Relaxed structures from a DFT study of P substituting for W at the (103)[010] symmetric tilt grain boundary in C11b WSi2

They can include metastable forms and reference structures, such as a clean host or a free molecule. Learned potentials proposed many of the starting structures, and made any amorphous part.

A periodic cell (PSi140W69), relaxed in r2SCAN with the first 15 atoms held:
210
Lattice="8.029 -6.1993 0 8.029 6.1993 0 0 0 28.3494" pbc="T T T"
Si 8.029 -5.702 0
W 6.423 -3.681 0
W 9.635 -3.681 0
Si 4.817 -1.635 0
Si 8.029 -1.635 0
Si 11.241 -1.635 0
Si 3.212 0.497 0
Si 6.423 0.497 0
Si 9.635 0.497 0
Si 12.846 0.497 0
W 4.817 2.518 0
W 8.029 2.518 0
W 11.241 2.518 0
Si 6.423 4.564 0
Si 9.635 4.564 0
Si 8.029 -4.106 2.025
Si 3.212 -2.024 2.022
Si 6.423 -2.024 2.022
Si 9.635 -2.024 2.022
Si 12.847 -2.024 2.022
W 1.606 0.031 2.038
W 4.817 0.032 2.038
W 8.029 0.032 2.039
W 11.24 0.032 2.038
W 14.452 0.032 2.037
Si 3.212 2.093 2.025
Si 6.423 2.093 2.025
Si 9.635 2.093 2.025
Si 12.846 2.093 2.025
Si 8.029 4.175 2.022
W 4.817 -2.452 4.045
W 8.029 -2.452 4.045
W 11.241 -2.451 4.044
Si 3.211 -0.396 4.042
Si 6.423 -0.396 4.043
Si 9.635 -0.396 4.043
Si 12.847 -0.396 4.042
W 6.424 3.748 4.045
W 9.634 3.748 4.045
Si 8.029 5.803 4.042
Si 6.423 -4.511 4.055
Si 9.635 -4.511 4.055
Si 4.818 1.688 4.056
Si 8.029 1.687 4.057
Si 11.24 1.688 4.056
W 8.029 -4.945 6.067
Si 6.422 -2.884 6.054
Si 9.636 -2.884 6.054
Si 1.607 -0.805 6.076
Si 4.817 -0.804 6.074
Si 8.029 -0.803 6.075
Si 11.241 -0.804 6.074
Si 14.451 -0.805 6.076
W 3.212 1.256 6.063
W 6.424 1.255 6.067
W 9.634 1.255 6.067
W 12.846 1.256 6.063
Si 4.819 3.316 6.056
Si 8.029 3.315 6.056
Si 11.239 3.316 6.056
Si 4.813 -3.295 8.092
Si 8.029 -3.294 8.086
Si 11.245 -3.295 8.092
W 3.21 -1.236 8.082
W 6.42 -1.235 8.08
W 9.637 -1.235 8.08
W 12.847 -1.235 8.082
Si 1.609 0.822 8.076
Si 4.814 0.824 8.076
Si 8.029 0.821 8.082
Si 11.243 0.824 8.076
Si 14.448 0.822 8.076
Si 6.423 2.899 8.103
Si 9.635 2.899 8.103
W 8.029 4.961 8.084
Si 8.029 -5.806 10.098
W 6.419 -3.726 10.093
W 9.639 -3.726 10.094
Si 4.815 -1.667 10.1
Si 8.029 -1.666 10.089
Si 11.242 -1.667 10.1
Si 3.229 0.408 10.119
Si 6.41 0.418 10.11
Si 9.647 0.418 10.11
Si 12.828 0.408 10.119
W 4.817 2.475 10.104
W 8.029 2.458 10.124
W 11.24 2.475 10.104
Si 6.421 4.523 10.101
Si 9.636 4.524 10.101
Si 8.028 -4.207 12.026
Si 3.221 -2.069 12.134
Si 12.837 -2.069 12.134
Si 6.385 -2.028 12.095
Si 9.672 -2.028 12.095
W 1.617 -0.024 12.107
W 4.807 0 12.119
W 8.028 -0.001 12.105
W 11.25 0 12.12
W 14.441 -0.024 12.107
Si 3.204 2.05 12.145
Si 12.854 2.049 12.145
Si 8.029 4.125 12.148
Si 6.404 2.043 12.154
Si 9.652 2.043 12.154
Si 6.328 -4.676 14.175
Si 9.73 -4.676 14.175
P 8.029 -3.225 14.176
W 4.822 -2.494 14.175
W 11.236 -2.494 14.175
Si 6.707 -0.717 14.176
Si 9.355 -0.714 14.175
Si 3.244 -0.491 14.175
Si 12.814 -0.49 14.175
Si 4.822 1.638 14.174
Si 11.235 1.637 14.175
Si 8.029 1.66 14.175
W 6.41 3.713 14.175
W 9.648 3.713 14.175
Si 8.028 5.745 14.175
Si 3.221 -2.069 16.216
Si 12.837 -2.069 16.216
W 1.617 -0.024 16.243
W 4.808 0 16.229
W 8.03 0 16.246
W 11.251 0 16.229
W 14.441 -0.024 16.243
Si 3.204 2.049 16.205
Si 6.405 2.043 16.195
Si 9.652 2.043 16.195
Si 12.854 2.049 16.205
Si 8.029 4.125 16.203
Si 8.029 -4.208 16.324
Si 6.385 -2.028 16.255
Si 9.673 -2.028 16.255
Si 4.815 -1.668 18.25
Si 3.23 0.408 18.231
Si 6.411 0.418 18.239
Si 9.648 0.418 18.24
Si 12.829 0.408 18.231
W 4.818 2.474 18.246
W 8.029 2.458 18.225
W 11.241 2.475 18.246
Si 6.421 4.523 18.249
Si 9.636 4.523 18.249
Si 8.029 -5.806 18.252
W 6.419 -3.726 18.256
W 9.64 -3.726 18.256
Si 8.029 -1.666 18.26
Si 11.243 -1.668 18.25
Si 6.423 2.899 20.247
Si 9.635 2.899 20.247
Si 4.814 -3.295 20.257
Si 8.029 -3.294 20.263
Si 11.245 -3.295 20.257
W 3.211 -1.236 20.268
W 6.421 -1.235 20.27
W 9.638 -1.235 20.27
W 12.848 -1.235 20.268
Si 1.61 0.822 20.273
Si 4.815 0.824 20.273
Si 8.029 0.821 20.268
Si 11.244 0.824 20.273
Si 14.449 0.822 20.273
W 8.029 4.961 20.266
W 8.029 -4.945 22.283
Si 6.422 -2.884 22.296
Si 9.636 -2.884 22.296
Si 1.607 -0.805 22.274
Si 4.817 -0.804 22.275
Si 8.029 -0.803 22.275
Si 11.241 -0.804 22.275
Si 14.451 -0.805 22.274
W 3.212 1.256 22.286
W 6.424 1.255 22.282
W 9.634 1.255 22.282
W 12.846 1.256 22.286
Si 4.819 3.316 22.294
Si 8.029 3.315 22.293
Si 11.239 3.316 22.294
Si 6.423 -4.511 24.294
Si 9.635 -4.511 24.294
W 4.817 -2.452 24.305
W 8.029 -2.452 24.305
W 11.241 -2.452 24.305
Si 3.211 -0.396 24.307
Si 6.423 -0.396 24.307
Si 9.635 -0.396 24.307
Si 12.847 -0.396 24.308
Si 4.818 1.688 24.293
Si 8.029 1.688 24.293
Si 11.24 1.688 24.293
W 6.424 3.748 24.304
W 9.634 3.748 24.304
Si 8.029 5.803 24.307
Si 8.029 -4.106 26.325
Si 3.212 -2.024 26.327
Si 6.423 -2.024 26.327
Si 9.635 -2.024 26.327
Si 12.847 -2.024 26.327
W 1.605 0.032 26.312
W 4.817 0.032 26.311
W 8.029 0.032 26.311
W 11.24 0.032 26.311
W 14.452 0.031 26.312
Si 3.212 2.093 26.324
Si 6.423 2.093 26.324
Si 9.635 2.093 26.324
Si 12.846 2.093 26.324
Si 8.029 4.175 26.327

A periodic cell (PSi140W69), relaxed in r2SCAN with the first 15 atoms held:
210
Lattice="8.029 -6.1993 0 8.029 6.1993 0 0 0 28.3494" pbc="T T T"
Si 8.029 -5.702 0
W 6.423 -3.681 0
W 9.635 -3.681 0
Si 4.817 -1.635 0
Si 8.029 -1.635 0
Si 11.241 -1.635 0
Si 3.212 0.497 0
Si 6.423 0.497 0
Si 9.635 0.497 0
Si 12.846 0.497 0
W 4.817 2.518 0
W 8.029 2.518 0
W 11.241 2.518 0
Si 6.423 4.564 0
Si 9.635 4.564 0
Si 8.029 -4.109 2.028
Si 3.211 -2.025 2.025
Si 6.423 -2.025 2.025
Si 9.635 -2.024 2.025
Si 12.846 -2.025 2.025
W 1.605 0.03 2.045
W 4.817 0.029 2.045
W 8.029 0.029 2.046
W 11.24 0.029 2.045
W 14.452 0.03 2.046
Si 3.212 2.091 2.028
Si 6.423 2.091 2.028
Si 9.635 2.091 2.028
Si 12.847 2.091 2.028
Si 8.029 4.174 2.025
Si 3.211 -0.4 4.047
Si 6.423 -0.399 4.047
Si 9.635 -0.399 4.047
Si 12.847 -0.399 4.047
Si 8.029 5.801 4.049
Si 6.423 -4.515 4.062
Si 9.636 -4.515 4.062
W 4.817 -2.455 4.053
W 8.029 -2.456 4.056
W 11.241 -2.455 4.053
Si 4.819 1.685 4.062
Si 8.029 1.685 4.062
Si 11.239 1.685 4.062
W 6.424 3.744 4.054
W 9.634 3.744 4.054
W 8.029 -4.951 6.082
Si 6.424 -2.888 6.062
Si 9.633 -2.888 6.062
Si 1.606 -0.813 6.084
Si 4.82 -0.81 6.08
Si 8.029 -0.806 6.081
Si 11.238 -0.81 6.08
Si 14.451 -0.813 6.084
W 3.21 1.249 6.077
W 6.423 1.248 6.079
W 9.635 1.247 6.079
W 12.848 1.249 6.077
Si 4.817 3.309 6.06
Si 8.029 3.308 6.062
Si 11.24 3.309 6.06
Si 4.821 -3.303 8.097
Si 8.029 -3.301 8.117
Si 11.236 -3.303 8.097
W 3.213 -1.248 8.091
W 6.425 -1.241 8.11
W 9.632 -1.241 8.111
W 12.844 -1.248 8.091
Si 1.604 0.814 8.084
Si 4.815 0.812 8.082
Si 8.028 0.813 8.098
Si 11.242 0.812 8.082
Si 14.453 0.814 8.084
Si 6.424 2.888 8.112
Si 9.633 2.888 8.112
W 8.028 4.943 8.105
Si 8.028 -5.8 10.12
W 6.421 -3.742 10.116
W 9.636 -3.742 10.116
Si 4.817 -1.689 10.11
Si 8.028 -1.695 10.137
Si 11.24 -1.689 10.111
Si 3.204 0.41 10.104
Si 6.359 0.395 10.115
Si 9.698 0.395 10.115
Si 12.852 0.41 10.104
W 8.028 2.447 10.137
W 4.809 2.466 10.121
W 11.248 2.466 10.121
Si 6.41 4.528 10.102
Si 9.646 4.528 10.102
W 1.625 -0.02 12.113
W 14.431 -0.02 12.114
P 8.03 0.702 12.089
Si 3.178 2.065 12.146
Si 12.879 2.065 12.146
Si 8.028 4.159 12.149
Si 8.028 -4.174 12.151
Si 3.239 -2.05 12.15
Si 12.818 -2.051 12.151
Si 6.474 -2.041 12.159
Si 9.583 -2.041 12.16
W 4.801 -0.025 12.151
W 11.255 -0.026 12.15
Si 6.283 2.137 12.161
Si 9.774 2.138 12.162
Si 6.421 -4.572 14.176
Si 9.637 -4.572 14.175
W 8.029 -2.554 14.177
W 4.802 -2.524 14.187
W 11.256 -2.524 14.187
Si 3.226 -0.466 14.194
Si 6.351 -0.518 14.18
Si 9.707 -0.518 14.18
Si 12.832 -0.467 14.194
Si 4.815 1.632 14.2
Si 11.243 1.632 14.2
Si 8.03 1.778 14.213
W 6.408 3.729 14.176
W 9.65 3.729 14.176
Si 8.029 5.738 14.179
W 8.029 0.006 16.066
Si 8.029 -4.172 16.199
Si 3.217 -2.076 16.215
Si 6.419 -2.091 16.195
Si 9.638 -2.091 16.195
Si 12.841 -2.076 16.215
W 1.612 -0.018 16.224
W 14.447 -0.018 16.225
Si 3.212 2.035 16.218
Si 6.402 2.05 16.213
Si 9.655 2.05 16.213
Si 12.845 2.035 16.218
Si 8.029 4.134 16.214
W 4.824 -0.023 16.252
W 11.235 -0.022 16.252
Si 8.029 -5.788 18.231
W 6.427 -3.727 18.23
W 9.631 -3.727 18.23
Si 4.817 -1.676 18.248
Si 8.029 -1.67 18.229
Si 11.241 -1.676 18.248
Si 3.209 0.41 18.236
Si 6.424 0.409 18.223
Si 9.635 0.409 18.223
Si 12.849 0.41 18.236
W 4.82 2.467 18.234
W 8.029 2.455 18.22
W 11.238 2.467 18.234
Si 6.42 4.527 18.248
Si 9.638 4.527 18.248
Si 4.819 -3.299 20.245
Si 8.029 -3.298 20.244
Si 11.24 -3.299 20.245
W 6.43 -1.237 20.245
W 9.628 -1.237 20.245
Si 6.425 2.9 20.245
Si 9.633 2.9 20.245
W 3.212 -1.238 20.259
W 12.846 -1.239 20.259
Si 1.605 0.821 20.265
Si 4.819 0.819 20.264
Si 8.029 0.822 20.262
Si 11.239 0.819 20.264
Si 14.453 0.821 20.265
W 8.029 4.959 20.253
W 8.029 -4.945 22.271
Si 6.424 -2.884 22.287
Si 9.634 -2.884 22.287
Si 1.606 -0.805 22.268
Si 4.819 -0.804 22.267
Si 8.029 -0.804 22.267
Si 11.24 -0.804 22.267
Si 14.452 -0.805 22.268
W 3.212 1.254 22.273
W 6.424 1.254 22.272
W 9.634 1.254 22.272
W 12.846 1.254 22.273
Si 4.817 3.315 22.288
Si 8.029 3.315 22.288
Si 11.241 3.315 22.288
Si 6.423 -4.511 24.288
Si 9.635 -4.511 24.288
W 4.818 -2.451 24.297
W 8.029 -2.451 24.296
W 11.24 -2.452 24.297
Si 3.212 -0.395 24.302
Si 6.423 -0.395 24.301
Si 9.635 -0.395 24.301
Si 12.846 -0.395 24.302
Si 4.818 1.689 24.287
Si 8.029 1.689 24.288
Si 11.241 1.689 24.288
W 6.423 3.748 24.297
W 9.635 3.748 24.297
Si 8.029 5.805 24.302
Si 8.029 -4.106 26.321
Si 3.212 -2.022 26.324
Si 6.424 -2.022 26.324
Si 9.635 -2.022 26.324
Si 12.847 -2.023 26.324
W 1.605 0.032 26.305
W 4.817 0.032 26.305
W 8.029 0.031 26.305
W 11.24 0.032 26.305
W 14.452 0.031 26.305
Si 3.212 2.093 26.321
Si 6.423 2.093 26.321
Si 9.635 2.093 26.321
Si 12.847 2.093 26.321
Si 8.029 4.177 26.324

A periodic cell (PSi140W69), relaxed in r2SCAN with the first 15 atoms held:
210
Lattice="8.029 -6.1993 0 8.029 6.1993 0 0 0 28.3494" pbc="T T T"
Si 8.029 -5.702 0
W 6.423 -3.681 0
W 9.635 -3.681 0
Si 4.817 -1.635 0
Si 8.029 -1.635 0
Si 11.241 -1.635 0
Si 3.212 0.497 0
Si 6.423 0.497 0
Si 9.635 0.497 0
Si 12.846 0.497 0
W 4.817 2.518 0
W 8.029 2.518 0
W 11.241 2.518 0
Si 6.423 4.564 0
Si 9.635 4.564 0
Si 8.026 -4.108 2.029
Si 3.209 -2.025 2.026
Si 6.421 -2.024 2.027
Si 9.631 -2.024 2.027
Si 12.843 -2.025 2.026
W 1.599 0.03 2.045
W 4.812 0.03 2.044
W 8.023 0.029 2.048
W 11.234 0.03 2.044
W 14.446 0.03 2.045
Si 3.208 2.092 2.028
Si 6.42 2.091 2.028
Si 9.632 2.091 2.028
Si 12.844 2.092 2.028
Si 8.026 4.174 2.025
Si 3.21 -0.399 4.049
Si 12.842 -0.399 4.049
Si 8.026 5.8 4.047
Si 6.42 -4.515 4.064
Si 9.633 -4.516 4.064
W 4.818 -2.454 4.055
W 8.026 -2.454 4.061
W 11.235 -2.454 4.055
Si 6.421 -0.399 4.051
Si 9.631 -0.399 4.051
Si 4.816 1.684 4.062
Si 8.026 1.684 4.064
Si 11.237 1.684 4.062
W 6.42 3.743 4.053
W 9.632 3.743 4.053
W 8.026 -4.951 6.077
Si 6.419 -2.886 6.068
Si 9.634 -2.886 6.068
Si 1.604 -0.814 6.082
Si 4.815 -0.806 6.087
Si 8.026 -0.805 6.093
Si 11.238 -0.806 6.087
Si 14.449 -0.814 6.081
W 6.419 1.247 6.079
W 9.634 1.247 6.078
W 3.207 1.251 6.075
W 12.845 1.251 6.075
Si 4.812 3.309 6.06
Si 8.026 3.306 6.063
Si 11.241 3.309 6.06
Si 4.811 -3.308 8.11
Si 8.027 -3.338 8.096
Si 11.242 -3.308 8.11
W 3.215 -1.243 8.088
W 6.436 -1.235 8.134
W 9.617 -1.235 8.134
W 12.838 -1.243 8.088
Si 1.608 0.802 8.082
Si 4.821 0.816 8.093
Si 8.027 0.824 8.104
Si 11.232 0.817 8.093
Si 14.445 0.803 8.082
Si 6.412 2.896 8.102
Si 9.641 2.896 8.102
W 8.027 4.938 8.099
Si 8.027 -5.811 10.116
W 6.406 -3.77 10.118
W 9.648 -3.77 10.118
Si 8.027 -1.795 10.064
Si 4.81 -1.668 10.112
Si 11.243 -1.668 10.112
Si 3.212 0.399 10.101
Si 12.842 0.399 10.101
W 4.799 2.475 10.107
W 8.027 2.474 10.123
W 11.255 2.475 10.107
Si 6.411 4.516 10.108
Si 9.643 4.517 10.108
Si 6.393 0.468 10.153
Si 9.661 0.468 10.153
Si 8.027 -4.2 12.15
Si 6.287 -2.192 12.137
Si 9.769 -2.192 12.137
Si 3.175 -2.113 12.149
Si 12.881 -2.114 12.15
P 8.028 -0.747 12.132
W 1.621 -0.025 12.12
W 4.791 -0.01 12.134
W 11.263 -0.01 12.133
W 14.432 -0.025 12.12
Si 3.24 2 12.148
Si 12.815 2 12.148
Si 8.027 4.134 12.145
Si 6.492 1.983 12.167
Si 9.563 1.983 12.166
Si 8.029 1.687 14.132
Si 6.423 -4.57 14.175
Si 9.636 -4.57 14.175
W 4.811 -2.511 14.17
W 8.03 -2.523 14.155
W 11.248 -2.511 14.17
Si 3.203 -0.477 14.188
Si 6.33 -0.462 14.213
Si 9.729 -0.463 14.213
Si 12.855 -0.477 14.187
Si 4.814 1.654 14.18
Si 11.245 1.654 14.18
W 6.423 3.718 14.184
W 9.635 3.718 14.184
Si 8.029 5.735 14.172
W 8.031 -0.003 16.124
Si 8.031 -4.158 16.199
Si 3.205 -2.071 16.214
Si 6.419 -2.086 16.195
Si 9.642 -2.086 16.195
Si 12.856 -2.071 16.214
W 1.608 -0.009 16.225
W 4.82 -0.02 16.24
W 11.243 -0.019 16.239
W 14.456 -0.009 16.225
Si 3.215 2.039 16.207
Si 12.846 2.039 16.207
Si 6.431 2.051 16.195
Si 9.63 2.051 16.195
Si 8.031 4.133 16.208
Si 8.031 -5.783 18.231
W 6.428 -3.722 18.228
W 9.634 -3.722 18.228
Si 4.818 -1.672 18.243
Si 8.031 -1.661 18.232
Si 11.243 -1.672 18.243
Si 3.206 0.416 18.233
Si 6.424 0.41 18.22
Si 9.638 0.41 18.22
Si 12.856 0.416 18.233
W 4.819 2.468 18.225
W 8.031 2.459 18.222
W 11.243 2.468 18.225
Si 6.425 4.529 18.243
Si 9.637 4.529 18.243
Si 4.819 -3.297 20.241
Si 8.032 -3.296 20.24
Si 11.244 -3.297 20.241
W 6.428 -1.234 20.247
W 9.635 -1.234 20.248
Si 6.427 2.902 20.241
Si 9.636 2.902 20.241
W 3.213 -1.236 20.255
W 12.85 -1.236 20.255
Si 1.608 0.825 20.263
Si 4.822 0.821 20.26
Si 8.031 0.823 20.26
Si 11.241 0.821 20.26
Si 14.455 0.825 20.264
W 8.032 4.962 20.252
W 8.032 -4.943 22.272
Si 6.426 -2.882 22.285
Si 9.637 -2.882 22.285
Si 1.609 -0.804 22.266
Si 4.82 -0.803 22.265
Si 8.032 -0.802 22.265
Si 11.243 -0.803 22.265
Si 14.455 -0.804 22.266
W 3.215 1.256 22.271
W 6.426 1.256 22.27
W 9.637 1.256 22.27
W 12.849 1.256 22.271
Si 4.82 3.317 22.286
Si 8.032 3.316 22.285
Si 11.243 3.317 22.286
Si 6.426 -4.51 24.286
Si 9.638 -4.51 24.286
W 4.821 -2.45 24.295
W 11.243 -2.45 24.295
W 8.032 -2.45 24.295
Si 3.215 -0.394 24.3
Si 6.426 -0.394 24.3
Si 9.638 -0.394 24.3
Si 12.849 -0.394 24.3
Si 4.821 1.69 24.286
Si 8.032 1.69 24.286
Si 11.244 1.69 24.286
W 6.426 3.749 24.296
W 9.638 3.749 24.296
Si 8.032 5.806 24.301
Si 8.032 -4.106 26.32
Si 3.215 -2.022 26.323
Si 6.427 -2.022 26.323
Si 9.639 -2.022 26.323
Si 12.85 -2.022 26.323
W 1.611 0.032 26.305
W 4.823 0.032 26.304
W 8.034 0.032 26.306
W 11.246 0.032 26.304
W 14.457 0.032 26.305
Si 3.215 2.094 26.32
Si 6.426 2.094 26.32
Si 9.638 2.094 26.32
Si 12.849 2.094 26.32
Si 8.033 4.177 26.324

A periodic cell (PSi140W69), relaxed in r2SCAN with the first 15 atoms held:
210
Lattice="8.029 -6.1993 0 8.029 6.1993 0 0 0 28.3494" pbc="T T T"
Si 8.029 -5.702 0
W 6.423 -3.681 0
W 9.635 -3.681 0
Si 4.817 -1.635 0
Si 8.029 -1.635 0
Si 11.241 -1.635 0
Si 3.212 0.497 0
Si 6.423 0.497 0
Si 9.635 0.497 0
Si 12.846 0.497 0
W 4.817 2.518 0
W 8.029 2.518 0
W 11.241 2.518 0
Si 6.423 4.564 0
Si 9.635 4.564 0
Si 8.031 -4.106 2.027
Si 3.214 -2.022 2.024
Si 6.425 -2.022 2.023
Si 9.636 -2.023 2.022
Si 12.848 -2.023 2.023
W 1.607 0.032 2.043
W 4.819 0.032 2.041
W 8.031 0.032 2.042
W 11.242 0.033 2.04
W 14.455 0.032 2.042
Si 3.213 2.094 2.026
Si 6.424 2.094 2.026
Si 9.636 2.094 2.026
Si 12.849 2.094 2.026
Si 8.031 4.177 2.024
W 11.242 -2.45 4.048
W 4.822 -2.45 4.048
Si 3.214 -0.395 4.046
Si 6.425 -0.395 4.044
Si 9.637 -0.395 4.043
Si 12.849 -0.395 4.044
W 6.426 3.748 4.049
Si 8.032 5.805 4.047
Si 6.426 -4.51 4.059
Si 9.639 -4.511 4.061
W 8.032 -2.451 4.051
Si 4.82 1.689 4.058
Si 8.031 1.69 4.057
Si 11.243 1.689 4.057
W 9.637 3.749 4.051
W 8.032 -4.944 6.077
Si 6.429 -2.881 6.06
Si 9.636 -2.883 6.058
Si 1.61 -0.805 6.081
Si 4.824 -0.802 6.08
Si 8.031 -0.8 6.074
Si 11.241 -0.804 6.076
Si 14.454 -0.806 6.079
W 3.214 1.255 6.073
W 6.424 1.255 6.068
W 9.639 1.256 6.067
W 12.852 1.258 6.069
Si 4.817 3.315 6.056
Si 8.029 3.316 6.057
Si 11.247 3.318 6.054
Si 4.833 -3.292 8.09
Si 8.033 -3.294 8.113
Si 11.238 -3.297 8.096
W 3.223 -1.237 8.088
W 6.435 -1.234 8.103
W 9.628 -1.227 8.101
W 12.85 -1.235 8.077
Si 1.609 0.819 8.084
Si 4.835 0.817 8.097
Si 8.022 0.831 8.079
Si 11.25 0.823 8.07
Si 14.456 0.82 8.083
Si 6.417 2.9 8.1
Si 9.646 2.905 8.088
W 8.032 4.951 8.101
Si 8.032 -5.791 10.121
W 6.424 -3.741 10.112
W 9.63 -3.74 10.118
Si 4.833 -1.666 10.103
Si 8.021 -1.685 10.129
Si 11.235 -1.676 10.098
Si 3.218 0.418 10.106
Si 9.667 0.442 10.06
Si 12.839 0.409 10.106
W 4.798 2.479 10.105
W 8.021 2.483 10.105
W 11.252 2.488 10.105
Si 6.409 4.535 10.101
Si 9.649 4.545 10.097
Si 6.448 0.417 10.176
Si 12.826 -2.076 12.141
W 1.639 -0.016 12.123
W 4.844 -0.003 12.14
W 11.237 -0.009 12.07
W 14.43 -0.022 12.13
Si 3.204 2.056 12.142
Si 6.373 2.071 12.093
Si 12.884 2.069 12.138
Si 9.751 2.244 12.101
Si 8.029 4.137 12.143
Si 8.02 -4.176 12.154
Si 9.632 -2.125 12.167
Si 3.272 -2.032 12.151
Si 6.494 -2.026 12.153
P 8.632 0.367 12.392
Si 6.415 -4.577 14.184
Si 9.63 -4.577 14.179
W 8.025 -2.555 14.191
W 4.809 -2.522 14.186
W 11.241 -2.504 14.185
Si 3.224 -0.47 14.197
Si 6.375 -0.502 14.186
Si 12.842 -0.483 14.179
Si 4.824 1.639 14.181
Si 11.25 1.638 14.18
W 6.432 3.682 14.161
W 9.656 3.724 14.182
Si 8.026 5.727 14.179
Si 9.674 -0.512 14.269
Si 8.097 1.707 14.258
Si 8.02 -4.179 16.208
Si 3.216 -2.086 16.22
Si 6.406 -2.097 16.209
Si 9.622 -2.102 16.223
Si 12.849 -2.078 16.209
W 1.6 -0.025 16.232
W 4.802 -0.028 16.236
W 7.992 -0.014 16.192
W 11.232 -0.024 16.237
W 14.449 -0.031 16.237
Si 3.208 2.032 16.208
Si 6.403 2.039 16.218
Si 9.647 2.038 16.23
Si 12.844 2.025 16.215
Si 8.03 4.12 16.217
Si 8.026 -5.796 18.235
W 6.419 -3.739 18.238
W 9.629 -3.733 18.239
Si 8.019 -1.676 18.248
Si 3.204 0.407 18.237
Si 6.419 0.398 18.231
Si 9.63 0.402 18.239
Si 12.85 0.404 18.243
W 4.816 2.462 18.23
W 8.027 2.455 18.237
W 11.239 2.458 18.241
Si 4.811 -1.681 18.252
Si 11.24 -1.68 18.251
Si 6.42 4.519 18.25
Si 9.632 4.52 18.252
Si 11.236 -3.304 20.25
Si 6.421 2.896 20.249
Si 4.815 -3.305 20.252
Si 8.024 -3.305 20.251
W 3.209 -1.243 20.262
W 6.419 -1.243 20.259
W 9.63 -1.244 20.258
W 12.843 -1.246 20.262
Si 1.602 0.816 20.27
Si 4.814 0.816 20.268
Si 8.025 0.816 20.269
Si 11.237 0.813 20.27
Si 14.449 0.815 20.27
Si 9.631 2.894 20.25
W 8.026 4.956 20.262
W 8.026 -4.949 22.279
Si 6.421 -2.888 22.292
Si 9.632 -2.888 22.291
Si 1.603 -0.809 22.272
Si 4.815 -0.809 22.272
Si 8.026 -0.809 22.271
Si 11.238 -0.809 22.272
Si 14.45 -0.809 22.272
W 6.42 1.25 22.277
W 9.632 1.249 22.279
W 12.844 1.249 22.28
W 3.209 1.25 22.278
Si 4.815 3.31 22.291
Si 8.026 3.311 22.291
Si 11.238 3.311 22.291
Si 6.421 -4.514 24.291
Si 9.633 -4.514 24.291
W 4.816 -2.455 24.3
W 8.027 -2.454 24.301
W 11.238 -2.455 24.301
Si 3.21 -0.398 24.305
Si 6.421 -0.398 24.304
Si 9.633 -0.399 24.305
Si 12.844 -0.398 24.305
Si 4.816 1.685 24.291
Si 8.027 1.685 24.291
Si 11.239 1.685 24.291
W 6.421 3.745 24.301
W 9.633 3.745 24.301
Si 8.027 5.801 24.305
Si 8.028 -4.108 26.323
Si 3.211 -2.025 26.326
Si 6.422 -2.025 26.326
Si 9.634 -2.025 26.326
Si 12.845 -2.025 26.326
W 1.603 0.03 26.309
W 4.815 0.03 26.308
W 8.027 0.03 26.309
W 11.238 0.03 26.308
W 14.45 0.03 26.309
Si 3.21 2.091 26.323
Si 6.422 2.091 26.323
Si 9.634 2.091 26.323
Si 12.845 2.091 26.323
Si 8.028 4.174 26.326
